Relaxed structures: P63mc InN(10-10) on Fm-3m TmN(100)

3 cells of InN(10-10) on 5 of TmN(100), with [1-210] along [011]; the film is strained by −1.6% and −4.6% in the plane and +3.0% along its normal. The learned potential PET-MAD placed the film on the substrate, for up to three pairs of terminations. DFT then relaxed up to 6 Å on each side of the interface, with the rest of the substrate held and the rest of the film rigid, and the same atoms of each slab alone.

The strained slab of P63mc InN(10-10) alone (48 In and 48 N atoms), relaxed in r2SCAN+rVV10:
96
Lattice="3.3775 0 0 0 16.8874 0 0 0 38.4" pbc="T T F"
N 2.224 0.273 7.533
N 2.224 5.902 7.533
N 2.224 11.531 7.533
In 2.223 3.892 7.84
In 2.223 9.521 7.84
In 2.223 15.15 7.84
In 0.536 0.883 8.618
In 0.536 6.512 8.618
In 0.536 12.141 8.618
N 0.534 3.011 8.729
N 0.535 8.64 8.729
N 0.534 14.269 8.729
N 0.534 0.224 10.723
N 0.534 5.854 10.723
N 0.534 11.483 10.723
In 0.534 3.719 10.794
In 0.534 9.348 10.794
In 0.534 14.978 10.794
In 2.223 0.874 11.844
In 2.223 6.503 11.844
In 2.223 12.132 11.844
N 2.222 3.02 11.876
N 2.222 8.649 11.876
N 2.222 14.278 11.876
N 2.22 0.217 13.893
In 2.221 3.698 13.905
N 2.22 5.846 13.893
In 2.221 9.327 13.905
N 2.22 11.475 13.893
In 2.221 14.956 13.905
In 0.531 0.883 15.017
N 0.532 3.03 15.029
In 0.531 6.512 15.017
N 0.532 8.659 15.029
In 0.531 12.141 15.017
N 0.532 14.288 15.029
N 0.531 0.217 17.052
In 0.532 3.698 17.065
N 0.531 5.846 17.052
In 0.532 9.327 17.065
N 0.531 11.475 17.052
In 0.532 14.956 17.065
In 2.22 0.883 18.176
N 2.221 3.03 18.188
In 2.22 6.512 18.176
N 2.221 8.659 18.188
In 2.22 12.141 18.176
N 2.221 14.288 18.188
N 2.22 0.217 20.211
In 2.221 3.698 20.224
N 2.22 5.846 20.211
In 2.221 9.327 20.224
N 2.22 11.475 20.211
In 2.221 14.956 20.224
In 0.531 0.883 21.335
N 0.532 3.03 21.347
In 0.531 6.512 21.335
N 0.532 8.659 21.347
In 0.531 12.141 21.335
N 0.532 14.288 21.347
N 0.531 0.217 23.371
In 0.532 3.698 23.383
N 0.531 5.846 23.371
In 0.532 9.327 23.383
N 0.531 11.475 23.371
In 0.532 14.956 23.383
In 2.22 0.883 24.494
N 2.221 3.03 24.506
In 2.22 6.512 24.494
N 2.221 8.659 24.506
In 2.22 12.141 24.494
N 2.221 14.288 24.506
N 2.222 0.201 26.524
N 2.222 5.83 26.524
N 2.222 11.459 26.524
In 2.224 3.683 26.553
In 2.224 9.312 26.553
In 2.224 14.942 26.553
In 0.534 0.903 27.593
In 0.534 6.532 27.593
In 0.534 12.161 27.593
N 0.536 3.038 27.681
N 0.536 8.667 27.681
N 0.536 14.296 27.681
N 0.535 0.197 29.669
N 0.535 5.826 29.669
N 0.535 11.455 29.669
In 0.539 3.7 29.782
In 0.539 9.329 29.782
In 0.539 14.958 29.782
In 2.223 1.091 30.524
In 2.223 6.721 30.524
In 2.223 12.35 30.524
N 2.227 3.087 30.866
N 2.227 8.716 30.866
N 2.227 14.345 30.866
